Relaxed structures: amorphous SiO2/HfO2 with an oxide layer of 75% Mg and 25% Al

Each slab has the added oxide between SiO2 below and HfO2 above. Learned potentials melted, quenched and relaxed it. DFT then relaxed only its middle, for up to 12 steps.

A slab (Al2Hf24Mg6O105Si24), relaxed in r2SCAN:
161
Lattice="10.5 0 0 0 10.5 0 0 0 28" pbc="T T F"
O 0.8 4.905 5.193
O 2.121 7.28 5.177
O 0.813 2.128 5.538
O 10.127 7.461 5.548
O 3.674 9.359 5.482
O 4.831 1.484 5.587
O 3.021 3.514 5.654
Si 0.868 6.426 5.761
O 6.137 9.443 5.817
Si 1.425 3.586 5.941
O 0.05 10.174 5.951
Si 3.241 7.932 6.149
Si 4.831 10.38 6.061
Si 4.372 2.923 6.342
O 5.405 4.219 6.327
O 4.287 6.705 6.333
Si 9.913 8.779 6.502
O 6.742 6.724 6.57
Si 0.687 0.964 6.688
O 8.355 8.876 6.731
Si 6.857 8.357 6.813
Si 5.452 5.758 6.94
O 2.126 0.716 7.431
O 1.055 6.288 7.379
O 1.073 3.748 7.517
O 2.691 8.242 7.666
O 4.603 10.493 7.653
O 10.264 1.556 7.912
O 4.023 2.496 7.885
O 0.096 8.623 7.964
Si 3.498 0.993 8.283
Si 1.317 7.613 8.269
O 6.269 8.581 8.299
O 5.309 5.519 8.547
Si 0.381 2.865 8.671
O 1.688 2.933 9.615
O 3.097 0.854 9.848
O 9.727 3.103 9.81
O 7.858 5.615 9.78
Si 6.254 5.55 9.921
O 1.396 7.254 9.853
Si 6.183 8.537 9.893
O 5.046 9.586 10.444
O 5.848 7.092 10.487
O 7.551 9.193 10.533
Si 2.198 1.902 10.7
O 5.813 4.374 10.9
O 8.509 1.124 11.148
Si 9.742 2.153 11.141
Mg 8.851 5.282 11.349
O 0.716 1.355 11.366
Si 1.444 7.236 11.48
Si 7.872 10.231 11.707
O 2.956 2.726 11.828
O 0.29 6.115 12.043
O 2.896 6.644 12.032
Si 4.87 9.957 11.999
O 1.274 8.633 12.188
O 9.434 3.329 12.252
O 3.605 0.325 12.406
O 6.396 0.107 12.515
Mg 6.054 3.995 12.7
O 8.939 9.632 12.724
O 4.823 8.551 12.828
O 7.671 5.474 13.03
Mg 1.679 10.302 12.968
Si 3.999 7.132 13.096
O 5.255 6.091 13.154
Si 3.366 2.308 13.345
O 4.995 2.379 13.565
Al 0.2 5.869 13.794
Si 9.109 3.186 13.899
O 7.509 2.869 14.009
Si 6.715 6.366 13.95
O 2.254 1.402 14.136
O 3.064 3.79 14.06
O 7.199 7.888 14.274
O 9.939 1.918 14.409
O 9.72 4.582 14.454
Hf 9.179 8.952 14.544
Hf 6.335 1.243 14.649
O 10.26 7.305 14.626
O 3.535 7.486 14.616
O 0.616 9.849 14.8
O 1.534 5.626 15.029
Mg 5.348 8.625 14.95
O 4.785 0.005 15.091
O 7.871 0.011 15.162
Si 2.296 4.226 15.368
O 6.136 5.876 15.421
Mg 1.698 7.934 15.42
Hf 0.834 1.221 15.644
O 1.154 3.313 16.048
Mg 10.471 5.113 16.456
O 6.234 1.278 16.738
O 3.332 4.288 16.656
O 9.228 8.883 16.695
O 2.877 9.115 16.756
O 6.088 9.129 16.918
O 2.539 1.318 17.012
O 9.131 3.73 16.955
O 6.47 3.86 17.036
Hf 5.099 5.303 17.015
Hf 4.252 0.065 17.086
O 9.931 0.994 17.198
Hf 7.932 10.396 17.225
O 1.135 7.06 17.407
Al 7.931 4.912 17.642
O 9.233 6.128 17.695
O 4.247 6.865 17.996
O 6.688 6.165 18.087
Hf 2.839 2.868 18.312
Hf 9.839 7.888 18.311
Hf 9.583 2.555 18.44
Hf 2.58 8.047 18.392
Hf 6.203 2.502 18.493
Hf 6.007 7.957 18.531
O 4.429 1.498 18.582
O 7.871 1.302 18.71
O 0.952 3.471 18.868
O 4.514 4.009 18.885
O 7.913 8.952 18.884
O 4.373 9.27 18.941
O 0.901 9.074 19.016
O 7.915 3.85 19.077
O 2.672 2.67 20.594
O 6.169 2.671 20.596
O 9.671 2.666 20.598
O 2.671 7.918 20.61
O 6.169 7.919 20.61
O 9.67 7.915 20.609
O 2.671 5.196 20.795
O 6.176 5.196 20.8
O 9.673 5.194 20.796
O 2.671 10.444 20.798
O 6.174 10.444 20.8
O 9.672 10.438 20.803
Hf 0.922 4.081 21.08
Hf 4.422 4.084 21.08
Hf 7.924 4.082 21.084
Hf 0.923 9.329 21.094
Hf 4.422 9.331 21.094
Hf 7.92 9.329 21.096
Hf 2.673 1.42 22.18
Hf 6.172 1.419 22.181
Hf 9.673 1.415 22.182
Hf 2.672 6.663 22.189
Hf 6.174 6.665 22.191
Hf 9.674 6.662 22.189
O 0.922 0.271 22.612
O 4.422 0.273 22.61
O 7.922 0.27 22.615
O 0.925 2.71 22.551
O 4.418 2.712 22.551
O 7.918 2.708 22.553
O 0.921 5.516 22.611
O 4.422 5.517 22.609
O 7.927 5.515 22.614
O 0.922 7.957 22.566
O 4.421 7.957 22.566
O 7.917 7.956 22.567

A slab (Al2Hf24Mg6O105Si24), relaxed in r2SCAN:
161
Lattice="10.5 0 0 0 10.5 0 0 0 28" pbc="T T F"
O 8.537 1.519 5.155
O 7.627 9.33 5.191
O 7.318 6.586 5.257
O 8.149 4.062 5.429
O 9.685 7.836 5.387
O 0.241 3.421 5.497
O 1.026 5.926 5.661
Si 9.214 2.897 5.814
O 5.529 4.662 5.801
Si 8.112 7.9 5.821
Si 7.677 0.293 5.885
O 2.837 4.144 6.049
Si 7.079 5.138 5.991
Si 0.442 7.311 6.239
O 6.146 0.677 6.319
Si 1.261 4.443 6.298
O 1.574 8.473 6.505
Si 4.309 4.074 6.727
O 4.557 2.524 7.039
O 8.451 0.153 7.303
O 9.367 2.627 7.412
O 7.882 7.853 7.442
Si 5.653 1.527 7.638
O 7.405 5.312 7.583
O 10.353 6.924 7.69
O 3.285 7.091 7.803
O 0.984 4.418 7.918
Si 2.449 8.462 7.889
Si 8.473 1.536 8.172
O 7.002 2.208 8.241
O 4.376 4.827 8.162
O 3.362 9.729 8.237
Si 7.291 6.694 8.431
O 5.745 7.101 8.579
Si 4.351 6.326 8.738
O 5.313 0.665 8.907
Si 0.065 7.523 9.224
O 1.454 8.357 9.151
Si 0.705 4.649 9.508
Si 4.16 10.236 9.549
O 8.918 1.378 9.7
Mg 6.072 3.545 9.693
O 7.893 6.327 9.847
O 9.543 8.556 9.925
O 10.137 3.603 9.997
O 0.281 6.132 9.997
O 3.265 0.784 10.346
O 4.003 6.017 10.283
O 2.027 4.361 10.368
O 4.83 9.075 10.415
O 4.351 3.362 10.645
O 7.597 3.517 10.647
Si 8.961 2.73 10.684
Si 3.417 4.703 11.065
O 7.356 9.389 11.276
Si 3.762 1.901 11.422
Si 8.907 8.821 11.426
Al 7.652 6.305 11.622
Si 5.907 8.665 11.593
O 6.093 7.092 11.718
O 5.075 1.413 12.182
O 2.482 2.353 12.171
O 9.45 2.404 12.165
O 8.854 7.43 12.207
O 9.826 9.897 12.249
O 3.461 4.976 12.646
Mg 0.777 2.703 12.798
O 7.493 5.098 12.855
O 5.211 9.145 12.976
Al 5.4 1.867 13.837
Si 10.129 10.15 13.836
Mg 8.718 1.848 13.892
O 6.944 2.739 13.983
O 0.182 1.194 14.104
Si 3.209 4.214 14.111
Si 7.629 4.238 14.161
O 4.194 2.969 14.331
O 1.649 3.802 14.261
O 0.441 9.018 14.583
Si 5.306 9.345 14.564
O 8.626 10.317 14.559
O 9.098 3.756 14.741
O 5.423 0.421 14.841
Mg 5.594 6.319 15.153
O 6.516 8.366 15.178
O 3.965 8.604 15.249
O 3.773 5.273 15.27
Mg 2.102 9.521 15.335
Mg 1.26 2.328 15.497
O 7.192 5.164 15.46
O 2.534 0.841 15.716
Hf 8.259 9.036 16.158
Hf 8.907 4.506 16.727
O 7.342 0.052 16.894
O 10.289 2.795 16.991
O 2.42 3.182 16.974
O 10.062 6.114 16.956
O 7.686 2.824 17.082
O 5.157 6.507 17.075
Hf 3.671 1.395 17.192
O 4.927 3.073 17.18
O 9.861 10.033 17.169
Hf 3.879 8.184 17.302
O 4.714 10.072 17.327
Hf 3.65 4.803 17.402
O 2.127 9.158 17.363
O 2.562 6.642 17.542
Hf 8.857 1.309 17.635
O 7.427 8.198 17.955
O 7.544 4.978 18.291
Hf 0.791 6.292 18.533
O 2.201 1.16 18.585
Hf 1.129 3 18.633
Hf 6.334 3.063 18.592
Hf 0.837 9.973 18.593
Hf 6.24 10.122 18.618
Hf 6.431 6.549 18.652
O 2.233 4.684 18.91
O 5.026 1.32 19.074
O 7.52 1.251 19.094
O 10.242 1.261 19.14
O 10.216 4.578 19.091
O 5.047 4.804 19.076
O 0.081 8.151 19.132
O 5.001 8.238 19.091
O 6.203 2.973 20.742
O 6.201 6.477 20.745
O 6.2 9.983 20.741
O 0.955 2.968 20.763
O 0.954 6.473 20.766
O 0.955 9.975 20.764
O 3.674 2.975 20.946
O 3.671 6.476 20.943
O 3.671 9.976 20.944
O 8.927 9.972 20.948
O 8.928 2.97 20.95
O 8.928 6.473 20.953
Hf 4.79 1.226 21.225
Hf 10.046 1.221 21.245
Hf 4.789 4.726 21.226
Hf 10.043 4.721 21.248
Hf 4.788 8.228 21.224
Hf 10.044 8.224 21.247
Hf 2.21 2.972 22.345
Hf 7.451 2.971 22.331
Hf 2.21 6.474 22.345
Hf 7.451 6.474 22.332
Hf 2.21 9.974 22.346
Hf 7.451 9.975 22.33
O 0.914 1.225 22.722
O 6.158 1.23 22.702
O 0.913 4.723 22.722
O 6.157 4.728 22.699
O 0.914 8.225 22.722
O 6.158 8.233 22.695
O 3.359 1.223 22.762
O 8.601 1.22 22.764
O 3.357 4.725 22.76
O 8.597 4.721 22.763
O 3.358 8.224 22.761
O 8.598 8.224 22.765

A slab (Al2Hf24Mg6O105Si24), relaxed in r2SCAN:
161
Lattice="10.5 0 0 0 10.5 0 0 0 28" pbc="T T F"
O 0.289 7.352 5.212
O 8.168 8.371 5.211
O 5.524 9.154 5.342
O 7.539 0.433 5.371
O 8.546 5.795 5.42
O 2.95 8.216 5.417
O 7.878 3.098 5.746
Si 9.219 7.242 5.745
Si 7.068 9.426 5.812
O 3.415 0.221 6.073
O 9.895 1.526 6.139
O 10.325 4.081 6.117
Si 1.636 7.568 6.139
Si 4.06 9.236 6.072
Si 8.265 1.59 6.248
Si 8.732 4.411 6.239
O 1.94 2.366 6.266
Si 0.412 2.685 6.682
O 2.099 6.208 6.912
Si 2.875 1.327 7.117
O 1.203 8.597 7.329
O 9.375 7.399 7.363
O 7.112 9.356 7.444
O 4.313 8.902 7.623
O 7.849 1.303 7.827
O 4.19 2.051 7.763
O 8.316 4.594 7.783
Si 10.303 8.498 8.126
O 9.588 9.929 8.076
O 1.874 0.763 8.307
O 0.317 2.795 8.311
O 5.764 4.244 8.312
O 3.12 4.274 8.337
Si 2.657 5.803 8.386
Si 8.041 10.284 8.412
Si 4.426 3.384 8.665
O 3.954 6.67 8.842
Si 7.202 4.55 8.928
Si 4.21 8.26 9.083
Si 1.085 1.796 9.338
O 1.387 5.905 9.386
O 7.058 6.024 9.6
O 0.027 8.063 9.689
O 2.977 8.947 9.924
O 7.636 10.097 9.935
O 5.544 8.489 9.951
O 7.586 3.549 10.127
O 4.528 2.919 10.221
O 0.11 0.881 10.277
O 1.997 2.688 10.345
Si 0.38 6.627 10.4
O 9.451 5.896 10.605
Si 7.933 6.317 10.909
Si 6.755 9.088 10.853
Si 3.259 3.392 11.146
O 3.24 4.939 11.319
O 7.697 7.838 11.323
Si 2.817 9.358 11.484
Si 0.139 0.418 11.829
O 3.372 0.396 11.752
Si 7.699 3.53 11.753
O 1.005 6.624 11.897
O 1.225 9.642 11.999
O 9.228 3.27 12.101
O 7.429 5.275 12.143
O 6.264 9.865 12.135
Mg 3.731 6.374 12.419
O 3.458 8.302 12.444
Mg 5.51 1.161 12.499
O 1.027 1.718 12.543
O 6.606 2.695 12.483
O 9.403 0.182 12.748
O 3.425 2.676 12.659
Si 2.615 1.297 12.927
Al 10.417 3.095 13.291
Si 1.003 6.194 13.497
Al 6.837 5.876 13.843
O 5.144 6.29 13.793
O 0.484 4.686 13.868
O 2.53 6.295 13.976
Mg 6.277 9.213 14.019
O 7.575 7.45 14.131
O 5.017 0.397 14.19
O 0.128 7.376 14.204
Mg 1.39 9.098 14.161
O 2.416 0.509 14.289
Mg 9.19 0.684 14.667
O 10.108 2.377 14.804
O 7.432 4.705 14.974
O 7.748 9.874 15.183
Hf 9.013 8.089 15.308
Hf 3.979 7.016 15.369
O 2.765 8.635 15.433
O 10.427 9.691 15.365
O 5.216 8.708 15.679
Hf 3.933 10.326 15.665
Mg 0.175 3.783 15.975
O 2.806 5.995 16.625
O 9.107 6.468 16.603
O 5.775 6.152 16.736
O 5.444 0.925 16.884
Hf 7.582 5.003 16.862
O 2.121 0.506 17.013
O 8.985 0.95 16.983
Hf 7.114 10.19 17.134
O 9.279 3.863 17.324
O 8.743 8.842 17.347
Hf 0.235 10.196 17.305
O 1.468 3.485 17.439
O 6.975 3.393 18.054
Hf 2.397 5.137 18.246
O 6.106 8.922 18.229
Hf 2.255 1.907 18.447
Hf 8.855 2.296 18.435
O 3.792 3.393 18.416
O 0.515 8.63 18.396
Hf 5.412 2.166 18.509
Hf 5.719 7.078 18.505
Hf 9.583 7.269 18.483
O 7.295 0.94 18.922
O 0.301 1.171 18.881
O 0.526 5.897 18.915
O 7.547 6.24 18.861
O 3.998 6.127 19.04
O 3.91 0.869 19.055
O 2.18 2.104 20.624
O 5.676 2.101 20.622
O 9.179 2.099 20.622
O 5.679 7.349 20.62
O 9.181 7.349 20.62
O 2.172 7.352 20.618
O 2.177 4.826 20.813
O 5.679 4.824 20.814
O 9.179 4.821 20.809
O 2.179 10.078 20.814
O 5.678 10.074 20.812
O 9.179 10.073 20.811
Hf 0.429 0.694 21.105
Hf 3.929 0.694 21.106
Hf 7.429 0.691 21.104
Hf 0.427 5.943 21.102
Hf 3.928 5.941 21.101
Hf 7.43 5.941 21.102
Hf 2.178 3.358 22.206
Hf 5.678 3.356 22.205
Hf 9.178 3.357 22.204
Hf 2.177 8.606 22.202
Hf 5.678 8.607 22.202
Hf 9.179 8.606 22.203
O 0.429 2.066 22.577
O 3.929 2.067 22.579
O 7.428 2.065 22.574
O 0.426 4.508 22.631
O 3.928 4.508 22.631
O 7.43 4.507 22.632
O 0.428 7.315 22.576
O 3.924 7.316 22.569
O 7.43 7.315 22.572
O 0.427 9.757 22.632
O 3.929 9.756 22.631
O 7.427 9.756 22.631

A slab (Al2Hf24Mg6O105Si24), relaxed in r2SCAN:
161
Lattice="10.5 0 0 0 10.5 0 0 0 28" pbc="T T F"
O 8.62 4.161 5.089
O 0.747 5.16 5.247
O 5.714 4.137 5.282
O 2.702 7.331 5.375
O 5.277 7.773 5.561
O 3.892 2.138 5.709
O 7.341 6.293 5.698
Si 7.195 4.681 5.76
Si 10.064 4.243 5.909
O 3.81 9.864 5.886
O 3.202 4.806 5.997
Si 2.022 5.938 5.964
Si 4.367 3.67 6.132
Si 3.845 8.242 6.129
O 0.061 2.708 6.258
O 7.486 8.92 6.347
Si 6.628 7.547 6.415
O 9.301 0.423 6.527
Si 3.911 0.792 6.667
Si 8.727 9.537 7.178
O 7.202 4.192 7.297
O 1.394 6.51 7.347
O 9.757 8.275 7.261
Si 9.943 1.676 7.382
O 9.688 4.899 7.36
O 2.667 0.768 7.678
O 5.21 1.019 7.663
O 4.679 3.568 7.721
O 3.847 7.892 7.733
O 6.277 7.185 7.982
Si 0.535 7.675 8.067
Si 8.517 4.153 8.217
O 8.979 2.593 8.334
O 1.433 8.998 8.311
O 0.371 0.977 8.514
Si 5.148 2.332 8.65
O 8.257 10.079 8.629
Si 1.675 0.043 8.715
Si 4.896 7.31 8.84
O 6.651 2.565 9.384
O 8.277 5.156 9.424
O 0.077 7.036 9.477
O 4.867 8.634 9.747
O 4.671 6.05 9.823
O 4.177 2.262 9.909
O 2.164 0.073 10.258
Si 8.142 9.943 10.267
O 8.328 0.954 10.834
Si 7.354 2.281 10.826
O 9.234 8.864 10.783
Si 10.055 7.464 10.932
Si 8.173 5.096 11.011
O 6.801 9.459 11.12
Si 5.275 8.943 11.245
O 8.345 3.514 11.329
Si 5.162 5.961 11.382
O 6.705 5.548 11.48
O 9.212 6.212 11.577
Si 2.82 0.274 11.708
Mg 4.351 2.896 11.717
O 0.816 7.748 11.887
O 4.272 10.023 11.872
O 6.225 2.093 11.962
O 5.073 7.496 12.049
O 4.277 5.033 12.334
O 2.915 1.718 12.418
O 1.794 10.057 12.819
Si 1.186 8.553 13.243
Mg 6.848 1.302 13.607
Mg 3.95 6.603 13.8
O 2.381 7.77 13.992
Mg 2.167 1.134 14.204
O 10.463 8.872 14.192
O 8.287 2.667 14.288
O 5.558 2.398 14.64
O 0.926 4.083 14.727
O 4.904 8.174 14.817
O 6.817 10.367 15.014
O 3.589 0.191 15.173
O 3.049 2.644 15.27
O 3.442 5.291 15.327
Hf 9.901 2.883 15.365
Si 2.378 4.071 15.44
Mg 3.153 8.884 15.414
Si 6.157 8.931 15.439
O 7.431 7.917 15.536
Mg 9.27 8.514 15.527
O 0.497 1.252 15.59
Al 4.417 1.569 15.727
Hf 6.875 3.367 15.709
O 7.464 5.178 15.665
Al 7.339 6.557 16.7
O 8.266 2.157 16.792
O 9.497 7.027 16.883
O 9.714 4.109 16.981
O 1.96 9.168 17.007
O 5.438 4.044 17.108
O 2.025 4.142 17.102
O 5.517 6.707 17.096
O 5.859 9.32 17.06
O 5.546 1.53 17.191
O 9.167 9.805 17.163
O 2.17 6.619 17.292
Hf 0.845 0.264 17.399
Hf 7.29 0.315 17.495
Hf 3.981 5.506 17.458
Hf 0.395 5.73 17.581
O 2.507 1.323 17.872
O 7.512 7.118 18.439
O 0.118 1.808 18.596
Hf 9.007 3.029 18.662
Hf 2.238 8.132 18.745
Hf 5.571 8.091 18.715
Hf 9.192 8.273 18.671
Hf 1.933 2.918 18.761
Hf 5.759 2.943 18.753
O 7.394 1.652 19.027
O 3.932 6.822 19.032
O 3.832 3.973 19.104
O 7.331 4.199 19.129
O 0.329 7.038 19.078
O 0.479 9.576 19.146
O 0.329 4.322 19.197
O 3.904 9.348 19.194
O 7.367 9.528 19.163
O 2.114 3.067 20.832
O 5.612 3.073 20.83
O 9.121 3.067 20.832
O 2.117 8.316 20.84
O 5.616 8.321 20.837
O 9.125 8.316 20.841
O 2.113 0.344 21.035
O 5.614 0.346 21.029
O 9.117 0.343 21.034
O 2.115 5.595 21.033
O 5.617 5.599 21.025
O 9.117 5.596 21.029
Hf 0.366 4.482 21.318
Hf 3.866 4.484 21.313
Hf 7.366 4.486 21.313
Hf 0.366 9.731 21.326
Hf 3.863 9.733 21.322
Hf 7.364 9.734 21.321
Hf 2.114 1.822 22.42
Hf 5.613 1.822 22.414
Hf 9.115 1.82 22.418
Hf 2.117 7.068 22.424
Hf 5.618 7.069 22.419
Hf 9.119 7.066 22.423
O 0.363 0.674 22.848
O 3.864 0.676 22.844
O 7.362 0.676 22.842
O 0.364 3.116 22.793
O 3.863 3.117 22.788
O 7.362 3.116 22.784
O 0.366 5.921 22.846
O 3.87 5.922 22.841
O 7.366 5.923 22.84
O 0.369 8.363 22.802
O 3.865 8.365 22.796
O 7.368 8.365 22.793

A slab (Al2Hf24Mg6O105Si24), relaxed in r2SCAN:
161
Lattice="10.5 0 0 0 10.5 0 0 0 28" pbc="T T F"
O 6.755 5.609 5.383
O 3.919 6.022 5.373
O 9.316 6.219 5.39
O 10.026 8.776 5.389
O 8.464 3.611 5.557
O 1.366 6.71 5.556
O 8.96 0.891 5.772
Si 8.218 5.173 5.956
Si 10.4 7.28 5.957
O 2.693 2.35 6.07
O 5.055 3.831 6.124
Si 5.292 5.45 6.056
O 0.951 0.298 6.237
Si 9.948 10.167 6.24
Si 2.692 6.386 6.407
Si 8.991 2.382 6.476
Si 4.161 2.634 6.742
O 0.071 2.704 6.749
O 4.995 1.237 6.764
Si 1.38 1.749 6.835
O 3.12 7.67 7.301
O 5.401 6.365 7.423
O 5.299 9.043 7.376
O 2.547 5.173 7.5
O 8.339 5.241 7.575
O 10.437 7.407 7.588
O 9.418 9.768 7.738
O 8.08 2.36 7.83
Si 5.199 0.071 7.891
Si 4.609 7.704 7.958
O 3.86 3.095 8.264
O 1.715 1.569 8.399
O 6.625 0.3 8.598
Si 9.597 8.398 8.588
Si 3.162 4.442 8.828
O 3.906 0.121 8.869
O 8.208 7.57 8.857
Si 8.342 5.941 9.016
Si 7.438 1.626 9.117
Si 2.635 0.77 9.566
O 4.643 7.738 9.595
O 1.758 4.288 9.691
O 4.162 5.267 9.719
O 9.718 5.302 9.657
O 6.371 2.651 9.8
O 7.174 5.573 10.026
O 10.221 8.556 10.044
O 1.756 9.996 10.017
O 8.649 1.323 10.105
Mg 0.062 1.645 10.211
Si 0.463 4.785 10.555
Si 4.343 6.554 10.659
O 2.7 1.801 10.758
Si 0.628 9.448 11.081
O 0.048 3.34 11.338
Si 6.122 2.745 11.415
O 10.36 0.251 11.584
Si 6.978 5.488 11.611
O 0.741 5.841 11.675
O 4.652 3.232 11.796
O 5.46 6.069 11.752
O 3.252 6.838 11.775
O 7.096 3.944 12.044
Mg 8.507 0.739 12.103
O 6.599 1.363 12.062
O 1.179 8.572 12.285
Al 3.245 2.381 12.4
Al 1.689 6.962 12.544
O 7.746 6.441 12.649
O 1.486 1.919 13.01
Si 0.167 2.889 12.967
O 3.905 1.003 13.388
O 9.223 2.307 13.409
Mg 4.23 5.593 13.382
O 7.932 10.046 13.495
Mg 5.856 0.631 13.678
O 3.091 3.895 13.73
O 0.436 4.178 13.908
O 2.17 6.216 14.105
Si 7.306 6.328 14.248
Si 1.875 4.646 14.541
Hf 2.373 0.731 14.639
O 5.719 6.128 14.578
O 8.053 5.001 14.742
O 6.214 2.217 14.867
O 7.815 7.708 14.942
Si 7.702 9.339 14.882
Hf 8.001 3.059 15.014
O 1.317 9.654 15.027
O 6.117 9.75 15.178
O 1.476 2.144 15.519
O 8.658 9.837 16.139
O 8.989 1.82 16.242
O 1.672 4.589 16.173
O 3.737 0.756 16.433
O 4.35 4.302 16.596
Hf 0.222 9.427 16.632
Hf 5.271 2.503 16.715
Mg 5.417 6.057 16.677
O 9.59 4.361 16.753
O 9.98 7.599 16.769
O 4.45 7.856 16.756
Hf 0.269 2.711 16.93
O 6.961 3.531 16.946
Mg 0.286 5.896 17.038
Hf 5.366 9.651 17.067
O 6.417 0.981 17.549
O 0.56 0.754 17.554
O 7.162 6.16 17.655
O 1.841 9.215 17.835
Hf 8.355 0.707 17.955
O 6.906 9.014 18.025
Hf 2.999 4.433 18.086
O 1.861 6.165 18.125
Hf 8.412 7.706 18.123
Hf 2.565 0.802 18.237
Hf 8.213 4.473 18.186
Hf 3.106 7.703 18.243
O 1.736 2.795 18.328
O 4.211 2.473 18.551
O 9.444 9.537 18.62
O 9.221 2.524 18.652
O 4.331 5.98 18.677
O 9.51 6.012 18.736
O 4.117 9.698 18.695
O 3.022 0.788 20.295
O 8.272 0.793 20.293
O 3.026 4.289 20.296
O 8.275 4.294 20.294
O 3.027 7.794 20.298
O 8.279 7.787 20.296
O 0.297 0.788 20.489
O 5.546 0.789 20.492
O 0.3 4.289 20.491
O 5.55 4.29 20.49
O 0.305 7.788 20.489
O 5.553 7.787 20.491
Hf 4.432 2.54 20.779
Hf 9.683 2.539 20.776
Hf 4.436 6.038 20.78
Hf 9.685 6.04 20.78
Hf 4.433 9.537 20.78
Hf 9.685 9.537 20.776
Hf 1.768 0.787 21.878
Hf 7.017 0.789 21.877
Hf 1.768 4.286 21.88
Hf 7.02 4.289 21.879
Hf 1.771 7.787 21.881
Hf 7.022 7.788 21.88
O 3.059 2.538 22.248
O 8.31 2.541 22.245
O 3.062 6.036 22.249
O 8.312 9.541 22.244
O 0.619 2.536 22.305
O 5.869 2.541 22.307
O 0.621 6.039 22.309
O 5.872 6.038 22.308
O 8.313 6.039 22.251
O 0.62 9.537 22.305
O 3.062 9.54 22.253
O 5.871 9.537 22.306

A slab (Al2Hf24Mg6O105Si24), relaxed in r2SCAN:
161
Lattice="10.5 0 0 0 10.5 0 0 0 28" pbc="T T F"
O 10.09 9.16 5.122
O 9.346 1.275 5.206
O 10.116 6.56 5.191
O 9.196 4.045 5.337
O 2.081 8.043 5.431
Si 0.441 7.893 5.703
O 7.469 5.895 5.872
Si 9.2 10.285 5.897
Si 9.087 5.543 5.982
O 4.703 9.292 6.021
O 7.614 9.796 5.994
Si 9.341 2.633 6.126
O 5.853 1.203 6.188
O 4.55 5.86 6.178
Si 3.198 8.731 6.503
Si 6.062 10.117 6.533
O 5.995 3.833 6.649
Si 6.083 5.442 6.645
O 0.166 2.857 7.028
Si 6.465 2.39 7.131
O 8.076 2.392 7.106
O 2.293 9.936 7.097
O 0.282 7.858 7.344
O 10.027 10.475 7.303
O 1.754 5.787 7.446
Si 3.392 6.002 7.379
O 9.614 5.577 7.559
O 3.493 7.612 7.656
Si 1.002 10.329 7.997
O 6.267 6.156 8.088
O 6.15 9.936 8.149
Si 0.398 6.431 8.155
O 3.85 4.76 8.349
O 1.461 1.271 8.578
O 6.029 2.026 8.648
Si 0.568 2.601 8.57
O 1.508 3.754 9.133
Si 6.533 0.587 9.225
O 0.939 9.38 9.346
O 9.732 2.614 9.439
O 8.114 0.519 9.556
Si 2.962 4.246 9.668
Si 6.579 6.281 9.694
O 0.237 6.708 9.709
O 8.132 6.68 9.934
O 3.7 2.908 10.342
O 3.288 10.008 10.252
Si 8.772 1.759 10.388
O 5.6 7.383 10.417
O 5.772 0.41 10.62
O 6.324 4.93 10.58
Si 1.857 9.323 10.657
O 7.495 2.652 10.768
O 2.662 5.262 10.831
Si 9.513 6.731 10.784
Si 4.445 10.399 11.284
O 2.25 7.914 11.366
Si 6.773 3.775 11.617
O 9.849 5.333 11.598
O 9.568 1.369 11.682
Si 3.933 2.728 11.923
O 9.52 7.893 11.89
O 1.225 10.153 11.888
Si 5.444 7.669 12.023
O 3.828 1.071 12.302
Mg 1.506 4.739 12.302
O 4.806 9.18 12.266
O 5.439 3.196 12.37
Al 10.263 0.234 12.7
O 4.253 6.792 12.746
O 6.841 7.515 12.746
O 7.798 4.193 12.801
Si 2.736 7.393 12.822
O 2.966 3.476 12.951
Si 9.301 4.779 13.046
O 0.044 3.869 13.485
O 1.709 6.326 13.53
Mg 2.453 10.455 13.528
Hf 8.558 8.039 13.726
O 8.941 10.063 13.702
O 2.531 8.542 14.018
O 0.783 0.745 14.078
O 8.984 5.987 14.085
Mg 4.25 3.837 14.573
Mg 0.966 2.642 14.703
O 10.286 8.346 14.905
Al 1.281 7.458 14.956
O 6.102 4.141 15.245
Mg 7.36 5.677 15.213
O 7.279 7.712 15.412
O 2.812 2.781 15.45
Hf 9.938 10.408 15.592
O 9.936 1.998 15.847
O 1.775 6.966 16.527
O 1.017 10.049 16.73
O 8.242 10.078 16.756
O 8.163 4.84 16.913
O 4.619 9.828 16.89
O 4.345 4.66 17.001
Hf 6.393 8.637 16.993
O 1.005 4.162 17.109
Hf 6.262 3.63 17.178
O 4.86 7.319 17.202
Hf 2.902 3.249 17.363
Hf 9.622 3.255 17.391
Mg 3.102 8.333 17.358
O 4.904 2.212 17.612
O 7.724 2.315 17.757
O 2.57 1.59 18.386
Hf 1.167 5.939 18.352
O 10.008 6.969 18.353
O 7.121 7.526 18.407
Hf 4.437 0.465 18.483
O 10.088 1.674 18.525
Hf 1.058 0.22 18.594
Hf 8.278 0.5 18.57
Hf 4.443 5.935 18.584
Hf 8.338 6.028 18.639
O 6.298 4.754 18.919
O 2.786 7.023 18.859
O 6.372 10.132 18.874
O 2.853 9.677 19.007
O 2.847 4.507 19.052
O 9.786 4.47 19.076
O 9.809 9.745 19.106
O 1.097 0.467 20.694
O 4.608 0.461 20.699
O 8.108 0.466 20.696
O 1.091 5.714 20.692
O 4.607 5.711 20.694
O 8.096 5.717 20.695
O 1.097 3.19 20.885
O 4.6 3.185 20.883
O 8.097 3.19 20.887
O 1.102 8.441 20.881
O 4.605 8.438 20.886
O 8.103 8.439 20.892
Hf 2.849 4.304 21.173
Hf 6.349 4.308 21.177
Hf 9.846 4.309 21.176
Hf 2.853 9.557 21.178
Hf 6.356 9.556 21.181
Hf 9.853 9.561 21.178
Hf 1.098 1.724 22.277
Hf 4.601 1.723 22.278
Hf 8.1 1.723 22.278
Hf 1.099 6.974 22.272
Hf 4.602 6.971 22.275
Hf 8.102 6.971 22.279
O 2.85 0.432 22.645
O 6.357 0.433 22.65
O 2.849 5.681 22.637
O 9.847 5.683 22.647
O 9.853 0.433 22.652
O 2.849 2.873 22.703
O 6.346 2.874 22.707
O 9.848 2.875 22.705
O 6.351 5.681 22.651
O 2.85 8.121 22.703
O 6.35 8.123 22.709
O 9.856 8.124 22.705
